Relaxed structures from a DFT study of C on Si's site at the Lomer edge dislocation in Si (Fd-3m)

They can include metastable forms and reference structures, such as a clean host or a free molecule. Learned potentials proposed many of the starting structures, and made any amorphous part.

The defect in the dipole's cell (CSi559, charge +2), relaxed in r2SCAN:
560
Lattice="19.118 -19.3038 -1.9265 19.1181 19.3038 1.9234 0 0 15.3992" pbc="T T T"
Si 19.197 -17.252 -0.003
Si 21.211 -15.867 -0.004
Si 17.383 -15.846 -0.004
Si 15.893 -11.682 -0.002
Si 19.624 -11.741 -0.005
Si 23.467 -11.73 -0.004
Si 12.082 -11.628 -0.045
Si 25.447 -10.364 -0.004
Si 14.014 -10.342 -0.027
Si 17.78 -10.317 -0.003
Si 21.548 -10.344 -0.004
Si 8.271 -6.476 -0.001
Si 12.109 -6.476 -0.002
Si 15.817 -6.314 -0.002
Si 19.529 -6.19 -0.003
Si 23.399 -6.159 -0.003
Si 27.353 -6.028 -0.004
Si 31.274 -6.029 -0.004
Si 10.192 -5.236 -0.001
Si 6.49 -5.022 0
Si 13.894 -5.021 -0.002
Si 17.575 -4.815 -0.002
Si 21.397 -4.801 -0.003
Si 25.292 -4.731 -0.004
Si 33.334 -4.733 -0.004
Si 29.314 -4.563 -0.003
Si 8.999 -1.241 0
Si 11.38 -1.241 0
Si 5.409 -0.763 0
Si 14.972 -0.762 -0.003
Si 1.539 -0.71 -0.001
Si 18.847 -0.709 -0.003
Si 22.73 -0.663 -0.006
Si 35.897 -0.664 -0.006
Si 26.686 -0.503 -0.031
Si 31.945 -0.503 -0.031
Si 29.316 3.998 1.799
Si 18.846 -18.594 1.922
Si 17.58 -14.49 1.921
Si 21.395 -14.496 1.921
Si 19.529 -13.108 1.921
Si 23.394 -13.132 1.922
Si 15.825 -12.996 1.921
Si 10.192 -9.027 1.919
Si 14.026 -9.048 1.905
Si 17.779 -8.983 1.921
Si 21.549 -8.952 1.921
Si 25.449 -8.928 1.921
Si 29.312 -8.921 1.921
Si 8.265 -7.755 1.921
Si 12.123 -7.755 1.92
Si 15.873 -7.645 1.914
Si 19.625 -7.558 1.922
Si 23.469 -7.563 1.921
Si 27.376 -7.476 1.921
Si 10.19 -3.995 1.925
Si 6.584 -3.723 1.926
Si 13.796 -3.722 1.923
Si 17.378 -3.461 1.923
Si 21.216 -3.428 1.92
Si 25.176 -3.32 1.911
Si 33.452 -3.321 1.912
Si 29.315 -3.093 1.917
Si 8.504 -2.476 1.924
Si 11.877 -2.475 1.925
Si 4.985 -2.097 1.925
Si 15.397 -2.095 1.923
Si 19.197 -2.052 1.923
Si 23.064 -2.013 1.919
Si 35.564 -2.014 1.919
Si 27.074 -1.86 1.905
Si 31.555 -1.86 1.905
Si 7.937 1.899 1.923
Si 12.445 1.898 1.923
Si 3.938 2.022 1.923
Si 16.447 2.021 1.923
Si 20.31 2.05 1.921
Si 24.115 2.096 1.921
Si 34.516 2.098 1.92
Si 27.634 2.48 1.916
Si 30.997 2.48 1.916
Si 10.191 3.116 1.923
Si 6.042 3.347 1.923
Si 14.342 3.345 1.924
Si 18.295 3.434 1.924
Si 22.129 3.455 1.924
Si 25.714 3.724 1.916
Si 32.919 3.724 1.914
Si 8.256 7.488 1.923
Si 12.131 7.487 1.923
Si 16.038 7.571 1.923
Si 19.882 7.56 1.922
Si 23.613 7.621 1.924
Si 27.424 7.675 1.879
Si 10.193 8.932 1.923
Si 14.058 8.938 1.923
Si 17.958 8.956 1.923
Si 21.727 8.985 1.925
Si 25.495 8.961 1.897
Si 29.314 8.999 1.914
Si 23.685 12.989 1.926
Si 16.109 13.142 1.924
Si 19.976 13.111 1.924
Si 18.11 14.5 1.924
Si 21.929 14.485 1.925
Si 19.2 -17.252 3.847
Si 21.213 -15.866 3.846
Si 17.386 -15.846 3.846
Si 15.893 -11.686 3.847
Si 19.628 -11.739 3.847
Si 23.469 -11.729 3.847
Si 12.115 -11.581 3.848
Si 25.448 -10.363 3.847
Si 10.196 -10.299 3.849
Si 14.039 -10.31 3.848
Si 17.78 -10.32 3.846
Si 21.55 -10.342 3.847
Si 8.271 -6.484 3.849
Si 12.11 -6.484 3.848
Si 15.806 -6.333 3.845
Si 19.528 -6.19 3.845
Si 23.401 -6.155 3.842
Si 27.353 -6.025 3.844
Si 31.274 -6.026 3.844
Si 10.192 -5.244 3.849
Si 6.492 -5.027 3.849
Si 13.892 -5.026 3.847
Si 17.566 -4.827 3.845
Si 21.396 -4.799 3.845
Si 25.296 -4.723 3.84
Si 33.331 -4.724 3.84
Si 29.314 -4.559 3.842
Si 9 -1.241 3.848
Si 11.38 -1.242 3.849
Si 5.411 -0.764 3.849
Si 14.969 -0.763 3.847
Si 1.542 -0.71 3.849
Si 18.843 -0.709 3.846
Si 22.725 -0.664 3.845
Si 35.903 -0.665 3.845
Si 26.671 -0.536 3.844
Si 31.959 -0.536 3.844
Si 7.543 0.549 3.848
Si 12.838 0.549 3.848
Si 3.602 0.67 3.848
Si 16.784 0.669 3.848
Si 20.663 0.709 3.848
Si 24.539 0.768 3.847
Si 34.093 0.768 3.845
Si 28.128 1.254 3.845
Si 30.504 1.254 3.845
Si 10.192 4.577 3.848
Si 6.169 4.745 3.848
Si 14.216 4.743 3.849
Si 18.11 4.805 3.848
Si 21.927 4.81 3.848
Si 25.611 5.017 3.844
Si 33.018 5.018 3.842
Si 29.314 5.205 3.789
Si 8.23 6.041 3.848
Si 12.154 6.04 3.848
Si 16.11 6.169 3.848
Si 19.978 6.193 3.849
Si 23.686 6.306 3.848
Si 27.408 6.456 3.839
Si 31.224 6.455 3.838
Si 17.957 10.349 3.848
Si 21.726 10.319 3.849
Si 25.477 10.255 3.829
Si 14.058 10.374 3.848
Si 16.038 11.738 3.848
Si 19.881 11.742 3.849
Si 23.632 11.657 3.84
Si 12.131 11.827 3.848
Si 18.289 15.873 3.847
Si 20.308 17.25 3.849
Si 22.122 15.84 3.851
Si 18.847 -18.595 5.771
Si 17.58 -14.491 5.772
Si 21.395 -14.496 5.772
Si 19.529 -13.108 5.771
Si 23.394 -13.132 5.771
Si 15.825 -12.996 5.772
Si 10.192 -9.027 5.778
Si 14.027 -9.047 5.789
Si 17.78 -8.982 5.77
Si 21.552 -8.947 5.771
Si 25.45 -8.926 5.772
Si 29.312 -8.919 5.771
Si 8.265 -7.755 5.778
Si 12.123 -7.755 5.777
Si 15.875 -7.644 5.779
Si 19.626 -7.557 5.77
Si 23.473 -7.556 5.771
Si 27.377 -7.473 5.771
Si 10.19 -3.995 5.771
Si 6.584 -3.723 5.773
Si 13.795 -3.723 5.77
Si 17.376 -3.462 5.767
Si 21.214 -3.43 5.77
Si 25.168 -3.333 5.77
Si 33.46 -3.335 5.771
Si 29.315 -3.103 5.771
Si 8.504 -2.476 5.772
Si 11.877 -2.476 5.772
Si 4.986 -2.097 5.773
Si 15.396 -2.095 5.771
Si 19.195 -2.053 5.77
Si 23.061 -2.015 5.771
Si 35.566 -2.016 5.771
Si 27.065 -1.886 5.771
Si 31.565 -1.886 5.771
Si 7.938 1.899 5.773
Si 12.444 1.898 5.773
Si 3.939 2.022 5.773
Si 16.446 2.021 5.773
Si 20.307 2.05 5.772
Si 24.11 2.095 5.772
Si 34.52 2.097 5.771
Si 27.63 2.479 5.771
Si 31.002 2.48 5.772
Si 10.191 3.116 5.773
Si 6.043 3.347 5.773
Si 14.341 3.345 5.774
Si 18.293 3.435 5.774
Si 22.126 3.456 5.774
Si 25.71 3.722 5.773
Si 32.923 3.723 5.77
Si 29.317 3.996 5.771
Si 8.257 7.489 5.773
Si 12.13 7.488 5.773
Si 16.037 7.572 5.773
Si 19.878 7.562 5.774
Si 23.613 7.617 5.773
Si 27.392 7.723 5.773
Si 10.193 8.933 5.773
Si 14.057 8.939 5.773
Si 17.955 8.959 5.774
Si 21.726 8.982 5.774
Si 25.471 8.993 5.773
Si 23.697 12.969 5.773
Si 16.107 13.147 5.769
Si 19.976 13.111 5.773
Si 18.111 14.502 5.772
Si 21.939 14.472 5.773
Si 19.198 -17.253 7.697
Si 21.211 -15.867 7.696
Si 17.384 -15.847 7.696
Si 15.893 -11.681 7.695
Si 19.625 -11.74 7.697
Si 23.467 -11.729 7.696
Si 12.083 -11.627 7.74
Si 25.448 -10.363 7.696
Si 14.015 -10.341 7.722
Si 17.78 -10.316 7.695
Si 21.549 -10.342 7.696
Si 8.271 -6.475 7.699
Si 12.11 -6.476 7.698
Si 15.817 -6.313 7.694
Si 19.53 -6.188 7.695
Si 23.403 -6.154 7.699
Si 27.354 -6.025 7.698
Si 31.273 -6.026 7.698
Si 10.192 -5.236 7.699
Si 6.489 -5.022 7.7
Si 13.895 -5.021 7.697
Si 17.576 -4.814 7.695
Si 21.398 -4.799 7.696
Si 25.297 -4.722 7.702
Si 33.33 -4.724 7.703
Si 29.314 -4.559 7.7
Si 9 -1.242 7.697
Si 11.38 -1.242 7.697
Si 5.411 -0.764 7.698
Si 14.969 -0.763 7.696
Si 1.543 -0.712 7.697
Si 18.842 -0.711 7.695
Si 22.724 -0.664 7.696
Si 35.903 -0.665 7.696
Si 26.671 -0.536 7.697
Si 31.96 -0.536 7.697
Si 7.543 0.549 7.698
Si 12.838 0.548 7.697
Si 3.602 0.669 7.698
Si 16.783 0.669 7.698
Si 20.662 0.708 7.697
Si 24.539 0.767 7.698
Si 34.093 0.768 7.696
Si 28.128 1.254 7.698
Si 30.504 1.254 7.698
Si 10.192 4.577 7.698
Si 6.169 4.744 7.698
Si 14.216 4.743 7.698
Si 18.11 4.805 7.699
Si 21.928 4.81 7.698
Si 25.611 5.017 7.701
Si 33.017 5.018 7.699
Si 8.23 6.041 7.698
Si 12.154 6.04 7.698
Si 16.11 6.169 7.698
Si 19.978 6.193 7.699
Si 23.686 6.306 7.699
Si 27.408 6.455 7.706
Si 31.223 6.455 7.705
Si 21.725 10.32 7.698
Si 25.476 10.256 7.715
Si 14.057 10.376 7.698
Si 17.954 10.353 7.699
Si 16.034 11.745 7.698
Si 19.88 11.744 7.698
Si 23.631 11.658 7.707
Si 12.13 11.831 7.698
Si 22.123 15.839 7.695
Si 18.291 15.871 7.697
Si 20.31 17.249 7.695
Si 29.314 5.205 7.753
Si 18.839 -18.595 9.622
Si 17.574 -14.492 9.623
Si 21.392 -14.497 9.622
Si 19.526 -13.11 9.622
Si 23.393 -13.133 9.621
Si 15.832 -12.987 9.62
Si 10.192 -9.019 9.627
Si 14.043 -9.02 9.621
Si 17.783 -8.98 9.619
Si 21.552 -8.95 9.62
Si 25.45 -8.928 9.621
Si 29.312 -8.921 9.621
Si 8.263 -7.748 9.625
Si 12.125 -7.748 9.624
Si 15.889 -7.627 9.619
Si 19.628 -7.557 9.62
Si 23.471 -7.562 9.621
Si 27.376 -7.476 9.621
Si 10.19 -3.991 9.623
Si 6.583 -3.72 9.624
Si 13.796 -3.72 9.622
Si 17.38 -3.458 9.62
Si 21.216 -3.428 9.621
Si 25.177 -3.319 9.63
Si 33.451 -3.321 9.631
Si 29.315 -3.093 9.626
Si 8.503 -2.473 9.623
Si 11.877 -2.473 9.623
Si 4.984 -2.095 9.624
Si 15.398 -2.093 9.622
Si 19.199 -2.05 9.623
Si 23.064 -2.013 9.624
Si 35.563 -2.014 9.623
Si 27.075 -1.86 9.637
Si 31.555 -1.86 9.637
Si 7.937 1.898 9.623
Si 12.445 1.898 9.623
Si 3.938 2.022 9.623
Si 16.447 2.021 9.623
Si 20.309 2.049 9.622
Si 24.114 2.096 9.623
Si 34.516 2.098 9.621
Si 27.634 2.479 9.627
Si 30.997 2.48 9.627
Si 10.191 3.115 9.623
Si 6.042 3.346 9.622
Si 14.342 3.344 9.623
Si 18.295 3.434 9.624
Si 22.129 3.455 9.624
Si 25.713 3.723 9.629
Si 32.919 3.724 9.627
Si 8.257 7.489 9.623
Si 12.131 7.488 9.623
Si 16.038 7.572 9.623
Si 19.882 7.561 9.624
Si 23.613 7.62 9.622
Si 10.193 8.933 9.622
Si 14.057 8.939 9.622
Si 17.957 8.958 9.623
Si 21.727 8.985 9.623
Si 25.495 8.961 9.648
Si 29.314 8.999 9.63
Si 23.684 12.989 9.622
Si 16.105 13.148 9.626
Si 19.974 13.112 9.623
Si 18.109 14.503 9.623
Si 21.928 14.486 9.622
Si 29.316 3.998 9.744
Si 27.424 7.675 9.665
Si 19.161 -17.248 11.547
Si 21.191 -15.867 11.546
Si 17.334 -15.845 11.546
Si 15.901 -11.678 11.546
Si 19.629 -11.74 11.546
Si 23.469 -11.73 11.546
Si 12.131 -11.568 11.548
Si 25.449 -10.364 11.546
Si 14.052 -10.298 11.547
Si 17.787 -10.315 11.545
Si 21.551 -10.343 11.545
Si 8.271 -6.473 11.549
Si 12.11 -6.473 11.548
Si 15.816 -6.314 11.546
Si 19.529 -6.189 11.545
Si 23.399 -6.159 11.545
Si 27.353 -6.028 11.546
Si 31.274 -6.029 11.546
Si 10.192 -5.235 11.548
Si 6.489 -5.02 11.549
Si 13.895 -5.019 11.547
Si 17.575 -4.815 11.546
Si 21.397 -4.801 11.545
Si 25.293 -4.731 11.546
Si 33.334 -4.732 11.547
Si 29.314 -4.563 11.546
Si 8.999 -1.24 11.548
Si 11.38 -1.24 11.549
Si 5.408 -0.763 11.549
Si 14.972 -0.762 11.547
Si 1.538 -0.709 11.55
Si 18.847 -0.707 11.547
Si 22.73 -0.663 11.549
Si 35.897 -0.664 11.548
Si 7.541 0.549 11.548
Si 12.84 0.549 11.548
Si 3.597 0.67 11.548
Si 16.788 0.669 11.548
Si 20.67 0.709 11.548
Si 24.548 0.766 11.548
Si 34.084 0.767 11.545
Si 10.192 4.577 11.547
Si 6.168 4.744 11.547
Si 14.218 4.742 11.548
Si 18.113 4.805 11.549
Si 21.933 4.809 11.549
Si 25.601 5.031 11.549
Si 33.027 5.033 11.547
Si 8.23 6.04 11.548
Si 12.155 6.039 11.548
Si 16.111 6.168 11.548
Si 19.981 6.191 11.55
Si 23.679 6.316 11.547
Si 17.954 10.35 11.548
Si 21.722 10.322 11.547
Si 25.46 10.284 11.546
Si 14.057 10.374 11.548
Si 16.036 11.739 11.548
Si 19.877 11.744 11.547
Si 23.617 11.676 11.546
Si 12.13 11.827 11.548
Si 22.12 15.843 11.548
Si 18.289 15.873 11.549
Si 20.306 17.252 11.548
Si 26.686 -0.503 11.573
Si 31.945 -0.504 11.573
Si 28.133 1.31 11.585
Si 30.499 1.309 11.585
Si 27.458 6.386 11.607
Si 31.173 6.387 11.605
Si 29.315 5.024 11.856
Si 18.84 -18.596 13.472
Si 17.574 -14.492 13.469
Si 21.392 -14.497 13.47
Si 19.526 -13.11 13.469
Si 23.392 -13.133 13.47
Si 15.831 -12.986 13.472
Si 10.192 -9.019 13.469
Si 14.043 -9.02 13.473
Si 17.783 -8.98 13.471
Si 21.552 -8.951 13.47
Si 25.45 -8.928 13.471
Si 29.312 -8.922 13.471
Si 8.263 -7.748 13.473
Si 12.125 -7.748 13.472
Si 15.889 -7.626 13.473
Si 19.628 -7.557 13.471
Si 23.471 -7.563 13.471
Si 27.377 -7.476 13.471
Si 10.19 -3.992 13.474
Si 6.584 -3.72 13.475
Si 13.796 -3.72 13.472
Si 17.379 -3.459 13.471
Si 21.214 -3.431 13.47
Si 25.168 -3.334 13.47
Si 33.461 -3.336 13.471
Si 29.315 -3.104 13.471
Si 8.504 -2.473 13.473
Si 11.877 -2.473 13.473
Si 4.985 -2.095 13.474
Si 15.397 -2.093 13.472
Si 19.198 -2.052 13.472
Si 23.062 -2.018 13.471
Si 35.565 -2.019 13.471
Si 27.065 -1.887 13.471
Si 31.565 -1.887 13.471
Si 7.933 1.899 13.473
Si 12.449 1.898 13.473
Si 3.923 2.023 13.473
Si 16.461 2.023 13.473
Si 20.345 2.055 13.472
Si 24.189 2.102 13.472
Si 34.44 2.103 13.47
Si 27.844 2.714 13.471
Si 30.788 2.714 13.471
Si 10.19 3.116 13.473
Si 6.034 3.347 13.472
Si 14.349 3.345 13.473
Si 18.315 3.435 13.473
Si 22.178 3.457 13.473
Si 25.783 3.75 13.472
Si 32.849 3.75 13.47
C 29.315 3.944 13.471
Si 8.257 7.488 13.472
Si 12.13 7.487 13.472
Si 16.036 7.571 13.473
Si 19.877 7.561 13.473
Si 23.606 7.624 13.472
Si 27.375 7.736 13.472
Si 10.193 8.932 13.472
Si 14.056 8.938 13.472
Si 17.954 8.958 13.473
Si 21.72 8.987 13.473
Si 25.457 9.006 13.472
Si 29.314 9.001 13.472
Si 23.685 12.988 13.473
Si 16.109 13.142 13.472
Si 19.975 13.111 13.473
Si 18.11 14.501 13.473
Si 21.929 14.485 13.473
Si 29.315 5.023 15.085
Si 27.459 6.386 15.338
Si 31.172 6.386 15.337
Si 7.541 0.549 15.398
Si 12.84 0.548 15.398
Si 3.598 0.669 15.398
Si 16.788 0.669 15.398
Si 20.67 0.708 15.397
Si 24.548 0.766 15.397
Si 34.084 0.767 15.395
Si 28.133 1.309 15.357
Si 30.499 1.309 15.358
Si 10.192 4.577 15.397
Si 6.167 4.744 15.397
Si 14.218 4.742 15.398
Si 18.113 4.805 15.397
Si 21.934 4.809 15.396
Si 25.602 5.032 15.395
Si 33.027 5.033 15.393
Si 8.23 6.04 15.397
Si 12.155 6.039 15.397
Si 16.111 6.168 15.397
Si 19.982 6.191 15.397
Si 23.679 6.316 15.399
Si 17.954 10.35 15.398
Si 21.722 10.321 15.399
Si 25.46 10.284 15.398
Si 14.057 10.374 15.397
Si 16.036 11.739 15.398
Si 19.877 11.744 15.398
Si 23.616 11.676 15.4
Si 12.13 11.827 15.397
Si 22.121 15.842 15.398
Si 18.291 15.87 15.398
Si 20.307 17.25 15.397
